Relaxed structures: HfFe4Ge2

One point defect at a time was put into HfFe4Ge2: Fe vacancy; Hf-on-Fe antisite; Ge vacancy. The perfect cell has 28 atoms. Its lattice was held, and the atoms relaxed.

HfFe4Ge2 (P42/mnm), spin-polarized, relaxed in PBEsol:
{"group": "P4_2/mnm", "cell": {"a": 6.907, "c": 3.76}, "sites": [["Fe", "8i", 0.0908, 0.3598, 0.5], ["Ge", "4f", 0.2146, 0.7854, 0.5], ["Hf", "2a", 0, 0, 0]]}

A neutral Fe vacancy in HfFe4Ge2 (P42/mnm), 28-atom cell, spin-polarized, relaxed in r2SCAN:
27
Lattice="0 0 7.9846 7.001 0 3.9923 0 7.001 3.9923" pbc="T T T"
Fe 2.362 0.6 1.942
Fe 4.384 0.989 3.992
Ge 2.097 1.877 3.992
Fe 1.093 4.105 3.992
Hf 3.588 3.383 5.929
Fe 2.362 0.6 6.043
Ge 5.725 1.529 5.997
Fe 0.841 2.706 5.983
Ge 1.432 5.283 6.096
Fe 4.314 0.991 7.985
Ge 2.02 2.032 7.985
Fe 5.986 2.917 7.985
Ge 4.751 5.022 7.985
Fe 2.675 6.313 7.985
Hf 6.983 6.862 7.985
Ge 1.432 5.283 9.874
Ge 5.725 1.529 9.972
Fe 0.841 2.706 9.987
Hf 3.588 3.383 10.04
Fe 6.148 4.49 9.961
Fe 4.462 6.409 9.979
Fe 6.18 2.915 11.977
Ge 4.847 5.038 11.977
Fe 2.625 6.13 11.977
Hf 6.959 6.886 11.977
Fe 6.148 4.49 13.993
Fe 4.462 6.409 13.975

A neutral Fe vacancy in HfFe4Ge2 (P42/mnm), 28-atom cell, spin-polarized, relaxed in PBEsol (doubtful):
27
Lattice="0 0 7.5203 6.907 0 3.7601 0 6.907 3.7601" pbc="T T T"
Fe 2.425 0.618 1.814
Fe 0.646 2.484 1.947
Hf 0.017 0.012 3.76
Fe 4.147 0.979 3.76
Ge 2.038 1.933 3.76
Fe 1.039 4.088 3.76
Fe 0.646 2.484 5.574
Hf 3.512 3.427 5.636
Fe 2.425 0.618 5.706
Ge 5.459 1.459 5.656
Ge 1.464 5.288 5.784
Fe 3.982 1.028 7.52
Ge 1.867 2.226 7.52
Fe 5.86 2.871 7.52
Ge 4.871 5.016 7.52
Fe 2.792 5.995 7.52
Ge 1.464 5.288 9.257
Ge 5.459 1.459 9.385
Hf 3.512 3.427 9.404
Fe 6.227 4.417 9.354
Fe 4.408 6.298 9.435
Fe 6.081 2.824 11.28
Ge 4.957 4.931 11.28
Fe 2.777 5.863 11.28
Hf 0.113 6.87 11.28
Fe 4.408 6.298 13.126
Fe 6.227 4.417 13.207

A neutral Hf-on-Fe antisite in HfFe4Ge2 (P42/mnm), 28-atom cell, spin-polarized, relaxed in r2SCAN:
28
Lattice="0 0 7.9846 7.001 0 3.9923 0 7.001 3.9923" pbc="T T T"
Fe 2.598 0.61 2.018
Fe 0.843 2.375 2.055
Hf 0.104 0.241 3.992
Fe 4.358 0.735 3.992
Ge 2.312 2.006 3.992
Fe 0.989 4.091 3.992
Fe 0.843 2.375 5.929
Hf 3.408 3.723 5.936
Ge 1.222 5.615 5.894
Fe 2.598 0.61 5.966
Ge 5.52 1.602 6
Fe 6.129 4.217 6.051
Hf 0.086 0.306 7.985
Fe 4.411 0.719 7.985
Ge 2.37 1.94 7.985
Fe 5.844 2.863 7.985
Hf 0.855 4.056 7.985
Ge 4.895 5.116 7.985
Fe 2.633 6.027 7.985
Fe 6.129 4.217 9.918
Ge 5.52 1.602 9.969
Hf 3.408 3.723 10.034
Fe 4.639 6.347 9.982
Ge 1.222 5.615 10.075
Fe 5.649 2.819 11.977
Ge 5.067 5.14 11.977
Fe 2.724 5.974 11.977
Fe 4.639 6.347 13.971

A neutral Hf-on-Fe antisite in HfFe4Ge2 (P42/mnm), 28-atom cell, spin-polarized, relaxed in PBEsol (doubtful):
28
Lattice="0 0 7.5203 6.907 0 3.7601 0 6.907 3.7601" pbc="T T T"
Fe 2.539 0.651 1.916
Fe 0.646 2.376 1.924
Hf 6.825 0.024 3.76
Hf 0.049 0.134 3.76
Fe 4.083 0.911 3.76
Ge 2.046 1.997 3.76
Fe 1.008 4.047 3.76
Ge 1.493 5.541 5.535
Fe 2.539 0.651 5.605
Fe 0.646 2.376 5.596
Hf 3.465 3.477 5.599
Ge 5.413 1.487 5.655
Fe 4.157 0.904 7.52
Ge 2.065 1.836 7.52
Fe 5.919 2.83 7.52
Hf 0.838 4.051 7.52
Ge 4.835 4.908 7.52
Fe 2.747 5.89 7.52
Fe 6.276 4.491 9.289
Ge 5.413 1.487 9.385
Hf 3.465 3.477 9.442
Fe 4.438 6.272 9.376
Ge 1.493 5.541 9.505
Fe 5.66 2.754 11.28
Ge 5.028 4.982 11.28
Fe 2.899 5.935 11.28
Fe 4.438 6.272 13.185
Fe 6.276 4.491 13.272

A neutral Ge vacancy in HfFe4Ge2 (P42/mnm), 28-atom cell, spin-polarized, relaxed in r2SCAN:
{"group": "Imm2", "cell": {"a": 7.985, "b": 9.901, "c": 9.901}, "sites": [["Fe", "4d", 0, 0.179, 0.3785], ["Fe", "4d", 0, 0.2308, 0.6316], ["Fe", "4d", 0, 0.2635, 0.1287], ["Fe", "4d", 0, 0.2657, 0.871], ["Fe", "8e", 0.2343, 0.1266, 0.2359], ["Fe", "8e", 0.2472, 0.3698, 0.2644], ["Ge", "2a", 0, 0, 0.7173], ["Ge", "2b", 0, 0.5, 0.2072], ["Ge", "2b", 0, 0.5, 0.7795], ["Ge", "8e", 0.2445, 0.2887, 0.4971], ["Hf", "2a", 0, 0, 0.014], ["Hf", "2b", 0, 0.5, 0.4896], ["Hf", "4c", 0.2404, 0.5, 0.9989]]}

A neutral Ge vacancy in HfFe4Ge2 (P42/mnm), 28-atom cell, spin-polarized, relaxed in PBEsol:
{"group": "Imm2", "cell": {"a": 7.52, "b": 9.768, "c": 9.768}, "sites": [["Fe", "4d", 0, 0.2026, 0.3629], ["Fe", "4d", 0, 0.2192, 0.6302], ["Fe", "4d", 0, 0.2694, 0.863], ["Fe", "4d", 0, 0.2707, 0.1319], ["Fe", "8e", 0.2391, 0.1254, 0.2286], ["Fe", "8e", 0.2442, 0.3649, 0.272], ["Ge", "2a", 0, 0, 0.7337], ["Ge", "2b", 0, 0.5, 0.1996], ["Ge", "2b", 0, 0.5, 0.7864], ["Ge", "8e", 0.2474, 0.2864, 0.5002], ["Hf", "2a", 0, 0, 0.0321], ["Hf", "2b", 0, 0.5, 0.493], ["Hf", "4c", 0.2279, 0, 0.4956]]}
